Relaxed structures from a DFT study of an adlayer of atomic Br on Rh(111)

They can include metastable forms and reference structures, such as a clean host or a free molecule. Learned potentials proposed many of the starting structures, and made any amorphous part.

A slab (Br5Rh64), relaxed in rev-vdW-DF2 with the first 32 atoms held:
69
Lattice="10.7803 0 0 -5.3901 9.336 0 0 0 22.5" pbc="T T F"
Rh 0 1.556 6
Rh 2.695 1.556 6
Rh 5.39 1.556 6
Rh 8.085 1.556 6
Rh -1.347 3.89 6
Rh 1.347 3.89 6
Rh 4.043 3.89 6
Rh 6.738 3.89 6
Rh -2.695 6.224 6
Rh 0 6.224 6
Rh 2.695 6.224 6
Rh 5.39 6.224 6
Rh -4.043 8.558 6
Rh -1.348 8.558 6
Rh 1.348 8.558 6
Rh 4.043 8.558 6
Rh 1.347 0.778 8.2
Rh 4.043 0.778 8.2
Rh 6.738 0.778 8.2
Rh 9.433 0.778 8.2
Rh 0 3.112 8.2
Rh 2.695 3.112 8.2
Rh 5.39 3.112 8.2
Rh 8.085 3.112 8.2
Rh -1.347 5.446 8.2
Rh 1.347 5.446 8.2
Rh 4.043 5.446 8.2
Rh 6.738 5.446 8.2
Rh -2.695 7.78 8.2
Rh 0 7.78 8.2
Rh 2.695 7.78 8.2
Rh 5.39 7.78 8.2
Rh 2.685 0.001 10.369
Rh 8.087 0.009 10.376
Rh 1.357 2.331 10.385
Rh 4.04 2.34 10.364
Rh 6.726 2.333 10.377
Rh 9.429 2.334 10.356
Rh -2.697 4.675 10.369
Rh -0.008 4.654 10.387
Rh 2.693 4.677 10.355
Rh 5.393 4.664 10.399
Rh -1.352 7.006 10.383
Rh 1.351 7.004 10.368
Rh 4.04 6.997 10.381
Rh 6.729 7.003 10.351
Rh 0.005 9.331 10.375
Rh 5.381 9.329 10.385
Rh 0.01 1.557 12.516
Rh 2.655 1.556 12.541
Rh 5.393 1.568 12.536
Rh 8.091 1.551 12.532
Rh 6.709 3.892 12.539
Rh -0.021 6.223 12.51
Rh 2.678 6.203 12.543
Rh 5.392 6.222 12.547
Rh -1.329 8.525 12.537
Rh -1.319 3.906 12.553
Rh 1.322 3.886 12.564
Rh 4.041 3.899 12.558
Rh -2.685 6.236 12.56
Rh -4.071 8.568 12.551
Rh 1.344 8.552 12.558
Rh 4.038 8.587 12.563
Br 4.043 0.764 14.553
Br 8.09 3.165 14.567
Br 2.681 4.538 14.612
Br 6.727 7.005 14.597
Br 2.682 8.46 14.69

A slab (Br5Rh64), relaxed in rev-vdW-DF2 with the first 32 atoms held:
69
Lattice="10.7803 0 0 -5.3901 9.336 0 0 0 22.5" pbc="T T F"
Rh 0 1.556 6
Rh 2.695 1.556 6
Rh 5.39 1.556 6
Rh 8.085 1.556 6
Rh -1.347 3.89 6
Rh 1.347 3.89 6
Rh 4.043 3.89 6
Rh 6.738 3.89 6
Rh -2.695 6.224 6
Rh 0 6.224 6
Rh 2.695 6.224 6
Rh 5.39 6.224 6
Rh -4.043 8.558 6
Rh -1.348 8.558 6
Rh 1.348 8.558 6
Rh 4.043 8.558 6
Rh 1.347 0.778 8.2
Rh 4.043 0.778 8.2
Rh 6.738 0.778 8.2
Rh 9.433 0.778 8.2
Rh 0 3.112 8.2
Rh 2.695 3.112 8.2
Rh 5.39 3.112 8.2
Rh 8.085 3.112 8.2
Rh -1.347 5.446 8.2
Rh 1.347 5.446 8.2
Rh 4.043 5.446 8.2
Rh 6.738 5.446 8.2
Rh -2.695 7.78 8.2
Rh 0 7.78 8.2
Rh 2.695 7.78 8.2
Rh 5.39 7.78 8.2
Rh 2.694 0.012 10.385
Rh 5.394 -0.001 10.354
Rh 8.078 0.002 10.383
Rh 10.767 0.004 10.389
Rh 1.342 2.328 10.365
Rh 4.043 2.336 10.366
Rh 6.733 2.342 10.399
Rh 9.423 2.334 10.352
Rh -2.692 4.669 10.366
Rh 0.001 4.662 10.384
Rh 2.687 4.681 10.379
Rh 5.381 4.662 10.376
Rh -1.363 7.005 10.388
Rh 1.347 7.012 10.365
Rh 4.05 7 10.371
Rh 6.733 7.004 10.355
Rh 2.67 1.533 12.54
Rh 8.081 1.565 12.546
Rh 1.325 3.929 12.539
Rh 4.053 3.895 12.536
Rh 6.723 3.871 12.54
Rh -2.666 6.247 12.549
Rh -0.015 6.216 12.509
Rh 5.385 6.238 12.533
Rh -4.038 8.571 12.516
Rh -0.01 1.535 12.558
Rh 5.393 1.559 12.551
Rh -1.334 3.898 12.555
Rh 2.684 6.233 12.552
Rh -1.371 8.549 12.562
Rh 4.065 8.545 12.555
Rh 1.316 8.562 12.552
Br 5.282 0.049 14.604
Br 9.425 2.318 14.595
Br 2.678 3.135 14.555
Br 6.779 5.439 14.563
Br 3.269 7.44 14.69

A slab (Br6Rh64), relaxed in rev-vdW-DF2 with the first 32 atoms held:
70
Lattice="10.7803 0 0 -5.3901 9.336 0 0 0 22.5" pbc="T T F"
Rh 0 1.556 6
Rh 2.695 1.556 6
Rh 5.39 1.556 6
Rh 8.085 1.556 6
Rh -1.347 3.89 6
Rh 1.347 3.89 6
Rh 4.043 3.89 6
Rh 6.738 3.89 6
Rh -2.695 6.224 6
Rh 0 6.224 6
Rh 2.695 6.224 6
Rh 5.39 6.224 6
Rh -4.043 8.558 6
Rh -1.348 8.558 6
Rh 1.348 8.558 6
Rh 4.043 8.558 6
Rh 1.347 0.778 8.2
Rh 4.043 0.778 8.2
Rh 6.738 0.778 8.2
Rh 9.433 0.778 8.2
Rh 0 3.112 8.2
Rh 2.695 3.112 8.2
Rh 5.39 3.112 8.2
Rh 8.085 3.112 8.2
Rh -1.347 5.446 8.2
Rh 1.347 5.446 8.2
Rh 4.043 5.446 8.2
Rh 6.738 5.446 8.2
Rh -2.695 7.78 8.2
Rh 0 7.78 8.2
Rh 2.695 7.78 8.2
Rh 5.39 7.78 8.2
Rh 6.73 2.339 10.349
Rh -0.007 4.67 10.345
Rh 2.693 0.002 10.368
Rh 8.075 0.009 10.358
Rh 1.347 2.341 10.363
Rh 4.034 2.332 10.418
Rh 9.433 2.332 10.384
Rh -2.698 4.674 10.401
Rh 2.698 4.672 10.388
Rh 5.395 4.667 10.37
Rh -1.352 7.003 10.365
Rh 1.342 7.002 10.36
Rh 4.04 7 10.363
Rh 6.729 7.007 10.405
Rh -0.013 9.335 10.404
Rh 5.38 9.327 10.376
Rh -0.033 1.56 12.517
Rh 8.089 1.565 12.536
Rh -1.342 3.888 12.546
Rh 1.36 3.892 12.541
Rh 6.755 3.881 12.549
Rh -0.001 6.21 12.531
Rh 2.678 6.221 12.517
Rh -4.082 8.543 12.537
Rh 1.312 8.567 12.521
Rh 4.039 8.569 12.542
Rh 5.374 1.546 12.565
Rh 2.708 1.572 12.562
Rh 4.042 3.882 12.563
Rh -2.699 6.22 12.562
Rh 5.407 6.207 12.568
Rh -1.339 8.548 12.565
Br 1.245 0.879 14.565
Br 6.809 2.193 14.604
Br 0.084 4.496 14.607
Br 2.6 7.907 14.562
Br 4.675 5.066 14.704
Br -2.038 7.387 14.704

A slab (Br6Rh64), relaxed in rev-vdW-DF2 with the first 32 atoms held:
70
Lattice="10.7803 0 0 -5.3901 9.336 0 0 0 22.5" pbc="T T F"
Rh 0 1.556 6
Rh 2.695 1.556 6
Rh 5.39 1.556 6
Rh 8.085 1.556 6
Rh -1.347 3.89 6
Rh 1.347 3.89 6
Rh 4.043 3.89 6
Rh 6.738 3.89 6
Rh -2.695 6.224 6
Rh 0 6.224 6
Rh 2.695 6.224 6
Rh 5.39 6.224 6
Rh -4.043 8.558 6
Rh -1.348 8.558 6
Rh 1.348 8.558 6
Rh 4.043 8.558 6
Rh 1.347 0.778 8.2
Rh 4.043 0.778 8.2
Rh 6.738 0.778 8.2
Rh 9.433 0.778 8.2
Rh 0 3.112 8.2
Rh 2.695 3.112 8.2
Rh 5.39 3.112 8.2
Rh 8.085 3.112 8.2
Rh -1.347 5.446 8.2
Rh 1.347 5.446 8.2
Rh 4.043 5.446 8.2
Rh 6.738 5.446 8.2
Rh -2.695 7.78 8.2
Rh 0 7.78 8.2
Rh 2.695 7.78 8.2
Rh 5.39 7.78 8.2
Rh -1.354 7.004 10.347
Rh 2.691 0.002 10.365
Rh 5.384 0 10.36
Rh 10.771 0.005 10.405
Rh 1.345 2.336 10.369
Rh 4.03 2.333 10.405
Rh 6.727 2.343 10.359
Rh 9.423 2.326 10.376
Rh 0 4.675 10.363
Rh 2.687 4.665 10.418
Rh 5.382 4.673 10.351
Rh 8.085 4.666 10.385
Rh -4.046 7.009 10.403
Rh 1.35 7.006 10.389
Rh 4.047 7.001 10.371
Rh 2.692 9.335 10.364
Rh -0.039 1.541 12.537
Rh 5.354 1.565 12.522
Rh 8.081 1.566 12.542
Rh -1.381 3.893 12.517
Rh 6.741 3.899 12.538
Rh -2.689 6.222 12.549
Rh 0.012 6.225 12.542
Rh 5.407 6.216 12.55
Rh -1.349 8.545 12.532
Rh 1.329 8.555 12.518
Rh 2.703 1.547 12.565
Rh 1.36 3.907 12.561
Rh 4.027 3.881 12.566
Rh 2.694 6.217 12.563
Rh 4.058 8.542 12.568
Rh -4.047 8.556 12.564
Br 6.644 0.907 14.563
Br -0.1 3.213 14.564
Br 5.461 4.524 14.607
Br -1.263 6.828 14.611
Br 2.003 0.386 14.704
Br 3.331 7.399 14.704

A slab (Br6Rh64), relaxed in rev-vdW-DF2 with the first 32 atoms held:
70
Lattice="10.7803 0 0 -5.3901 9.336 0 0 0 22.5" pbc="T T F"
Rh 0 1.556 6
Rh 2.695 1.556 6
Rh 5.39 1.556 6
Rh 8.085 1.556 6
Rh -1.347 3.89 6
Rh 1.347 3.89 6
Rh 4.043 3.89 6
Rh 6.738 3.89 6
Rh -2.695 6.224 6
Rh 0 6.224 6
Rh 2.695 6.224 6
Rh 5.39 6.224 6
Rh -4.043 8.558 6
Rh -1.348 8.558 6
Rh 1.348 8.558 6
Rh 4.043 8.558 6
Rh 1.347 0.778 8.2
Rh 4.043 0.778 8.2
Rh 6.738 0.778 8.2
Rh 9.433 0.778 8.2
Rh 0 3.112 8.2
Rh 2.695 3.112 8.2
Rh 5.39 3.112 8.2
Rh 8.085 3.112 8.2
Rh -1.347 5.446 8.2
Rh 1.347 5.446 8.2
Rh 4.043 5.446 8.2
Rh 6.738 5.446 8.2
Rh -2.695 7.78 8.2
Rh 0 7.78 8.2
Rh 2.695 7.78 8.2
Rh 5.39 7.78 8.2
Rh 2.688 0.003 10.348
Rh 6.727 2.337 10.344
Rh 8.082 0.003 10.36
Rh 1.352 2.334 10.362
Rh 4.04 2.344 10.4
Rh 9.432 2.329 10.361
Rh -2.693 4.664 10.387
Rh -0.006 4.672 10.363
Rh 2.685 4.674 10.404
Rh 5.391 4.67 10.367
Rh -1.36 7.013 10.367
Rh 1.336 6.994 10.377
Rh 4.044 6.999 10.369
Rh 6.731 6.998 10.418
Rh -0.003 9.333 10.385
Rh 5.381 9.325 10.405
Rh -0.011 1.525 12.523
Rh 2.708 1.569 12.539
Rh 5.392 1.56 12.546
Rh 8.085 1.554 12.53
Rh -1.358 3.877 12.517
Rh 6.747 3.881 12.541
Rh 2.654 6.215 12.537
Rh -1.362 8.581 12.545
Rh 1.31 8.567 12.516
Rh 1.365 3.891 12.553
Rh 4.035 3.891 12.562
Rh -2.705 6.226 12.563
Rh -0.02 6.243 12.56
Rh 5.41 6.211 12.572
Rh -4.063 8.556 12.564
Rh 4.053 8.567 12.557
Br 2.614 0.137 14.601
Br 6.811 2.188 14.603
Br 0.082 2.976 14.566
Br 2.597 7.901 14.564
Br 4.673 5.061 14.707
Br -1.37 6.185 14.702

A slab (Br7Rh64), relaxed in rev-vdW-DF2 with the first 32 atoms held:
71
Lattice="10.7803 0 0 -5.3901 9.336 0 0 0 22.5" pbc="T T F"
Rh 0 1.556 6
Rh 2.695 1.556 6
Rh 5.39 1.556 6
Rh 8.085 1.556 6
Rh -1.347 3.89 6
Rh 1.347 3.89 6
Rh 4.043 3.89 6
Rh 6.738 3.89 6
Rh -2.695 6.224 6
Rh 0 6.224 6
Rh 2.695 6.224 6
Rh 5.39 6.224 6
Rh -4.043 8.558 6
Rh -1.348 8.558 6
Rh 1.348 8.558 6
Rh 4.043 8.558 6
Rh 1.347 0.778 8.2
Rh 4.043 0.778 8.2
Rh 6.738 0.778 8.2
Rh 9.433 0.778 8.2
Rh 0 3.112 8.2
Rh 2.695 3.112 8.2
Rh 5.39 3.112 8.2
Rh 8.085 3.112 8.2
Rh -1.347 5.446 8.2
Rh 1.347 5.446 8.2
Rh 4.043 5.446 8.2
Rh 6.738 5.446 8.2
Rh -2.695 7.78 8.2
Rh 0 7.78 8.2
Rh 2.695 7.78 8.2
Rh 5.39 7.78 8.2
Rh -0.007 0.014 10.398
Rh 2.702 0.004 10.379
Rh 8.077 0 10.369
Rh 1.344 2.335 10.38
Rh 4.03 2.326 10.398
Rh 6.727 2.348 10.371
Rh 9.426 2.322 10.38
Rh -2.689 4.662 10.368
Rh 0.012 4.668 10.396
Rh 2.684 4.677 10.383
Rh 5.377 4.666 10.367
Rh -4.043 7.013 10.371
Rh -1.357 6.993 10.371
Rh 1.348 7.01 10.368
Rh 4.054 7.002 10.37
Rh 0.001 9.333 10.369
Rh 5.371 1.567 12.543
Rh -1.348 3.891 12.536
Rh 4.042 3.894 12.542
Rh 6.722 3.884 12.523
Rh -2.683 6.221 12.525
Rh -0.005 6.207 12.546
Rh 2.712 6.239 12.548
Rh 5.386 6.237 12.524
Rh -1.351 8.538 12.549
Rh -4.047 8.557 12.539
Rh 1.343 8.56 12.517
Rh 4.055 8.566 12.542
Rh 2.71 1.516 12.566
Rh -0.048 1.561 12.57
Rh 8.062 1.572 12.552
Rh 1.371 3.927 12.567
Br 6.73 5.449 14.565
Br 1.89 0.274 14.71
Br 6.617 1.401 14.673
Br -0.722 2.882 14.703
Br 2.846 3.847 14.705
Br -0.489 7.373 14.675
Br 3.287 7.573 14.678

A slab (Br7Rh64), relaxed in rev-vdW-DF2 with the first 32 atoms held:
71
Lattice="10.7803 0 0 -5.3901 9.336 0 0 0 22.5" pbc="T T F"
Rh 0 1.556 6
Rh 2.695 1.556 6
Rh 5.39 1.556 6
Rh 8.085 1.556 6
Rh -1.347 3.89 6
Rh 1.347 3.89 6
Rh 4.043 3.89 6
Rh 6.738 3.89 6
Rh -2.695 6.224 6
Rh 0 6.224 6
Rh 2.695 6.224 6
Rh 5.39 6.224 6
Rh -4.043 8.558 6
Rh -1.348 8.558 6
Rh 1.348 8.558 6
Rh 4.043 8.558 6
Rh 1.347 0.778 8.2
Rh 4.043 0.778 8.2
Rh 6.738 0.778 8.2
Rh 9.433 0.778 8.2
Rh 0 3.112 8.2
Rh 2.695 3.112 8.2
Rh 5.39 3.112 8.2
Rh 8.085 3.112 8.2
Rh -1.347 5.446 8.2
Rh 1.347 5.446 8.2
Rh 4.043 5.446 8.2
Rh 6.738 5.446 8.2
Rh -2.695 7.78 8.2
Rh 0 7.78 8.2
Rh 2.695 7.78 8.2
Rh 5.39 7.78 8.2
Rh 2.696 0.015 10.398
Rh 5.393 0.001 10.37
Rh 10.768 0.005 10.383
Rh -1.342 2.325 10.397
Rh 1.345 2.337 10.382
Rh 4.042 2.327 10.38
Rh 6.741 2.347 10.372
Rh -2.687 4.666 10.369
Rh 0.007 4.679 10.38
Rh 2.68 4.667 10.399
Rh 5.38 4.663 10.371
Rh -4.047 7.014 10.367
Rh -1.365 7.005 10.372
Rh 1.344 7.009 10.37
Rh 4.048 6.993 10.371
Rh 2.689 9.332 10.368
Rh 5.406 1.57 12.549
Rh 8.097 1.57 12.548
Rh -1.348 3.89 12.537
Rh 4.041 3.894 12.539
Rh 6.747 3.882 12.525
Rh -2.697 6.241 12.523
Rh 2.695 6.21 12.543
Rh 5.377 6.22 12.525
Rh 4.038 8.536 12.549
Rh -4.046 8.557 12.542
Rh -1.366 8.569 12.544
Rh 1.344 8.562 12.516
Rh -0.021 1.517 12.567
Rh 2.738 1.563 12.568
Rh 1.32 3.93 12.571
Rh -0.025 6.237 12.554
Br 6.729 5.449 14.563
Br 0.788 0.283 14.705
Br 6.839 1.399 14.675
Br 3.398 2.895 14.712
Br -0.158 3.853 14.705
Br 3.173 7.377 14.679
Br -0.608 7.563 14.675

A slab (Br7Rh64), relaxed in rev-vdW-DF2 with the first 32 atoms held:
71
Lattice="10.7803 0 0 -5.3901 9.336 0 0 0 22.5" pbc="T T F"
Rh 0 1.556 6
Rh 2.695 1.556 6
Rh 5.39 1.556 6
Rh 8.085 1.556 6
Rh -1.347 3.89 6
Rh 1.347 3.89 6
Rh 4.043 3.89 6
Rh 6.738 3.89 6
Rh -2.695 6.224 6
Rh 0 6.224 6
Rh 2.695 6.224 6
Rh 5.39 6.224 6
Rh -4.043 8.558 6
Rh -1.348 8.558 6
Rh 1.348 8.558 6
Rh 4.043 8.558 6
Rh 1.347 0.778 8.2
Rh 4.043 0.778 8.2
Rh 6.738 0.778 8.2
Rh 9.433 0.778 8.2
Rh 0 3.112 8.2
Rh 2.695 3.112 8.2
Rh 5.39 3.112 8.2
Rh 8.085 3.112 8.2
Rh -1.347 5.446 8.2
Rh 1.347 5.446 8.2
Rh 4.043 5.446 8.2
Rh 6.738 5.446 8.2
Rh -2.695 7.78 8.2
Rh 0 7.78 8.2
Rh 2.695 7.78 8.2
Rh 5.39 7.78 8.2
Rh 2.685 0.014 10.396
Rh 5.395 0.003 10.377
Rh 8.084 0.002 10.368
Rh 1.342 2.323 10.372
Rh 4.046 2.335 10.373
Rh 6.727 2.329 10.412
Rh 9.42 2.348 10.375
Rh -0.001 4.663 10.362
Rh 2.7 4.675 10.375
Rh 5.377 4.667 10.411
Rh 8.068 4.664 10.376
Rh -4.034 6.997 10.374
Rh -1.355 7.011 10.369
Rh 1.333 6.999 10.366
Rh 4.046 7.005 10.366
Rh 5.377 9.331 10.383
Rh 2.658 1.544 12.544
Rh -1.348 3.885 12.526
Rh 1.329 3.903 12.51
Rh -2.7 6.238 12.531
Rh 0.01 6.228 12.518
Rh 2.69 6.204 12.528
Rh 1.333 8.55 12.532
Rh -1.351 8.56 12.539
Rh 4.039 8.556 12.52
Rh 5.411 1.529 12.579
Rh -0.005 1.563 12.553
Rh 8.088 1.574 12.564
Rh 4.049 3.918 12.563
Rh 6.716 3.882 12.578
Rh 5.41 6.225 12.565
Rh -4.036 8.565 12.555
Br 2.523 3.23 14.574
Br -1.235 5.492 14.566
Br 2.5 7.589 14.589
Br 4.625 0.27 14.707
Br 9.485 1.577 14.686
Br 6.159 7.439 14.691
Br 6.296 3.695 14.963

A slab (Br7Rh64), relaxed in rev-vdW-DF2 with the first 32 atoms held:
71
Lattice="10.7803 0 0 -5.3901 9.336 0 0 0 22.5" pbc="T T F"
Rh 0 1.556 6
Rh 2.695 1.556 6
Rh 5.39 1.556 6
Rh 8.085 1.556 6
Rh -1.347 3.89 6
Rh 1.347 3.89 6
Rh 4.043 3.89 6
Rh 6.738 3.89 6
Rh -2.695 6.224 6
Rh 0 6.224 6
Rh 2.695 6.224 6
Rh 5.39 6.224 6
Rh -4.043 8.558 6
Rh -1.348 8.558 6
Rh 1.348 8.558 6
Rh 4.043 8.558 6
Rh 1.347 0.778 8.2
Rh 4.043 0.778 8.2
Rh 6.738 0.778 8.2
Rh 9.433 0.778 8.2
Rh 0 3.112 8.2
Rh 2.695 3.112 8.2
Rh 5.39 3.112 8.2
Rh 8.085 3.112 8.2
Rh -1.347 5.446 8.2
Rh 1.347 5.446 8.2
Rh 4.043 5.446 8.2
Rh 6.738 5.446 8.2
Rh -2.695 7.78 8.2
Rh 0 7.78 8.2
Rh 2.695 7.78 8.2
Rh 5.39 7.78 8.2
Rh 5.39 0.005 10.368
Rh 10.771 0.01 10.399
Rh 1.344 2.331 10.378
Rh 4.038 2.333 10.398
Rh 6.731 2.346 10.372
Rh 9.427 2.323 10.373
Rh 0.001 4.671 10.381
Rh 2.685 4.664 10.359
Rh 5.383 4.671 10.367
Rh 8.086 4.664 10.372
Rh -1.355 6.998 10.37
Rh 1.356 7.007 10.364
Rh 4.048 7.006 10.395
Rh 6.728 7.016 10.373
Rh -2.69 9.334 10.37
Rh 2.689 9.33 10.398
Rh -0.039 1.557 12.548
Rh 5.38 1.575 12.549
Rh -1.356 3.898 12.534
Rh 1.36 3.903 12.546
Rh 4.035 3.879 12.548
Rh 6.733 3.888 12.533
Rh -2.68 6.231 12.528
Rh -0.008 6.2 12.522
Rh 2.71 6.219 12.547
Rh 5.384 6.255 12.534
Rh 1.364 8.541 12.532
Rh -1.356 8.556 12.535
Rh 2.714 1.545 12.55
Rh 8.059 1.561 12.56
Rh -4.037 8.577 12.555
Rh 4.037 8.558 12.589
Br 2.882 4.689 14.619
Br 6.784 5.6 14.572
Br 0.045 7.616 14.573
Br 2.186 0.346 14.689
Br 6.645 1.773 14.685
Br -0.49 2.949 14.656
Br 3.963 8.395 15.005

A slab (Br9Rh64), relaxed in rev-vdW-DF2 with the first 32 atoms held:
73
Lattice="10.7803 0 0 -5.3901 9.336 0 0 0 22.5" pbc="T T F"
Rh 0 1.556 6
Rh 2.695 1.556 6
Rh 5.39 1.556 6
Rh 8.085 1.556 6
Rh -1.347 3.89 6
Rh 1.347 3.89 6
Rh 4.043 3.89 6
Rh 6.738 3.89 6
Rh -2.695 6.224 6
Rh 0 6.224 6
Rh 2.695 6.224 6
Rh 5.39 6.224 6
Rh -4.043 8.558 6
Rh -1.348 8.558 6
Rh 1.348 8.558 6
Rh 4.043 8.558 6
Rh 1.347 0.778 8.2
Rh 4.043 0.778 8.2
Rh 6.738 0.778 8.2
Rh 9.433 0.778 8.2
Rh 0 3.112 8.2
Rh 2.695 3.112 8.2
Rh 5.39 3.112 8.2
Rh 8.085 3.112 8.2
Rh -1.347 5.446 8.2
Rh 1.347 5.446 8.2
Rh 4.043 5.446 8.2
Rh 6.738 5.446 8.2
Rh -2.695 7.78 8.2
Rh 0 7.78 8.2
Rh 2.695 7.78 8.2
Rh 5.39 7.78 8.2
Rh 5.389 0.001 10.346
Rh -0.001 0.005 10.376
Rh 2.696 0.01 10.386
Rh 8.083 0.009 10.389
Rh 1.347 2.334 10.364
Rh 4.034 2.328 10.386
Rh 6.738 2.329 10.387
Rh 9.424 2.333 10.364
Rh -2.696 4.668 10.371
Rh -0.004 4.676 10.364
Rh 2.691 4.667 10.376
Rh 5.387 4.672 10.396
Rh -1.344 7.004 10.387
Rh 1.339 6.999 10.389
Rh 4.044 7.001 10.397
Rh 6.732 7.002 10.396
Rh -0.002 1.542 12.515
Rh 5.386 1.554 12.53
Rh -1.365 3.9 12.507
Rh 1.358 3.899 12.515
Rh 4.044 3.9 12.52
Rh 6.731 3.903 12.523
Rh -2.71 6.223 12.523
Rh 2.705 6.223 12.527
Rh 4.048 8.549 12.527
Rh -4.051 8.551 12.52
Rh -1.347 8.562 12.53
Rh 1.34 8.562 12.525
Rh 5.389 6.225 12.635
Rh 2.715 1.544 12.669
Rh 8.06 1.547 12.683
Rh -0.005 6.25 12.683
Br -0.008 3.117 14.517
Br 5.386 0.003 14.576
Br 8.96 0.049 14.765
Br 1.801 0.052 14.763
Br 3.553 3.086 14.764
Br 7.215 3.072 14.761
Br -1.748 6.221 14.761
Br 1.743 6.221 14.765
Br 5.38 6.231 15.063

A slab (Br9Rh64), relaxed in rev-vdW-DF2 with the first 32 atoms held:
73
Lattice="10.7803 0 0 -5.3901 9.336 0 0 0 22.5" pbc="T T F"
Rh 0 1.556 6
Rh 2.695 1.556 6
Rh 5.39 1.556 6
Rh 8.085 1.556 6
Rh -1.347 3.89 6
Rh 1.347 3.89 6
Rh 4.043 3.89 6
Rh 6.738 3.89 6
Rh -2.695 6.224 6
Rh 0 6.224 6
Rh 2.695 6.224 6
Rh 5.39 6.224 6
Rh -4.043 8.558 6
Rh -1.348 8.558 6
Rh 1.348 8.558 6
Rh 4.043 8.558 6
Rh 1.347 0.778 8.2
Rh 4.043 0.778 8.2
Rh 6.738 0.778 8.2
Rh 9.433 0.778 8.2
Rh 0 3.112 8.2
Rh 2.695 3.112 8.2
Rh 5.39 3.112 8.2
Rh 8.085 3.112 8.2
Rh -1.347 5.446 8.2
Rh 1.347 5.446 8.2
Rh 4.043 5.446 8.2
Rh 6.738 5.446 8.2
Rh -2.695 7.78 8.2
Rh 0 7.78 8.2
Rh 2.695 7.78 8.2
Rh 5.39 7.78 8.2
Rh 1.346 7.003 10.346
Rh 2.695 0 10.364
Rh 10.771 -0.001 10.364
Rh -1.349 2.335 10.371
Rh 1.344 2.342 10.364
Rh 4.038 2.333 10.376
Rh 6.735 2.338 10.396
Rh 0.004 4.67 10.387
Rh 2.686 4.665 10.389
Rh 5.391 4.668 10.397
Rh 8.08 4.668 10.396
Rh -4.044 7.007 10.376
Rh -1.347 7.013 10.386
Rh 4.041 7.011 10.389
Rh -0.009 9.33 10.386
Rh 2.695 9.331 10.387
Rh -0.018 1.566 12.507
Rh 2.706 1.565 12.515
Rh 5.392 1.566 12.52
Rh 8.079 1.57 12.522
Rh -1.362 3.889 12.523
Rh 4.053 3.89 12.527
Rh -2.703 6.217 12.52
Rh 0.001 6.229 12.53
Rh 2.688 6.229 12.525
Rh 5.396 6.216 12.527
Rh -4.045 8.545 12.515
Rh 1.344 8.555 12.53
Rh 6.736 3.891 12.636
Rh 1.343 3.917 12.684
Rh -1.328 8.546 12.67
Rh 4.018 8.549 12.684
Br 1.341 0.782 14.517
Br 1.345 7.004 14.576
Br 4.901 0.749 14.764
Br 8.565 0.734 14.759
Br -0.399 3.886 14.76
Br 3.093 3.885 14.766
Br 4.92 7.047 14.767
Br -2.241 7.051 14.764
Br 6.73 3.894 15.062

A slab (Br9Rh64), relaxed in rev-vdW-DF2 with the first 32 atoms held:
73
Lattice="10.7803 0 0 -5.3901 9.336 0 0 0 22.5" pbc="T T F"
Rh 0 1.556 6
Rh 2.695 1.556 6
Rh 5.39 1.556 6
Rh 8.085 1.556 6
Rh -1.347 3.89 6
Rh 1.347 3.89 6
Rh 4.043 3.89 6
Rh 6.738 3.89 6
Rh -2.695 6.224 6
Rh 0 6.224 6
Rh 2.695 6.224 6
Rh 5.39 6.224 6
Rh -4.043 8.558 6
Rh -1.348 8.558 6
Rh 1.348 8.558 6
Rh 4.043 8.558 6
Rh 1.347 0.778 8.2
Rh 4.043 0.778 8.2
Rh 6.738 0.778 8.2
Rh 9.433 0.778 8.2
Rh 0 3.112 8.2
Rh 2.695 3.112 8.2
Rh 5.39 3.112 8.2
Rh 8.085 3.112 8.2
Rh -1.347 5.446 8.2
Rh 1.347 5.446 8.2
Rh 4.043 5.446 8.2
Rh 6.738 5.446 8.2
Rh -2.695 7.78 8.2
Rh 0 7.78 8.2
Rh 2.695 7.78 8.2
Rh 5.39 7.78 8.2
Rh 2.685 0.01 10.39
Rh 8.09 0.002 10.405
Rh 10.774 0.007 10.431
Rh -1.342 2.334 10.371
Rh 1.34 2.325 10.381
Rh 4.027 2.343 10.386
Rh 6.737 2.333 10.36
Rh -2.688 4.676 10.381
Rh -0.01 4.682 10.36
Rh 2.693 4.677 10.373
Rh 5.398 4.665 10.367
Rh -1.356 7.013 10.381
Rh 1.343 7.007 10.375
Rh 4.049 7.021 10.375
Rh 6.725 7.006 10.375
Rh 0.001 9.328 10.362
Rh 5.378 1.575 12.508
Rh 8.07 1.571 12.541
Rh 1.384 3.942 12.497
Rh 4.047 3.889 12.533
Rh 6.745 3.874 12.537
Rh -1.345 3.95 12.517
Rh -2.707 6.21 12.535
Rh 2.664 6.194 12.49
Rh -1.352 8.576 12.525
Rh 0.021 1.548 12.636
Rh 2.707 1.586 12.631
Rh -0.027 6.247 12.641
Rh 5.396 6.181 12.552
Rh -4.043 8.538 12.558
Rh 1.312 8.572 12.573
Rh 4.068 8.556 12.661
Br 0.115 3.351 14.482
Br 5.323 0.156 14.556
Br 2.695 7.503 14.569
Br 7.578 2.788 14.693
Br 4.774 4.905 14.7
Br -3.198 7.376 14.652
Br 10.383 0.255 14.838
Br 2.759 1.77 15.097
Br -0.134 6.257 15.154
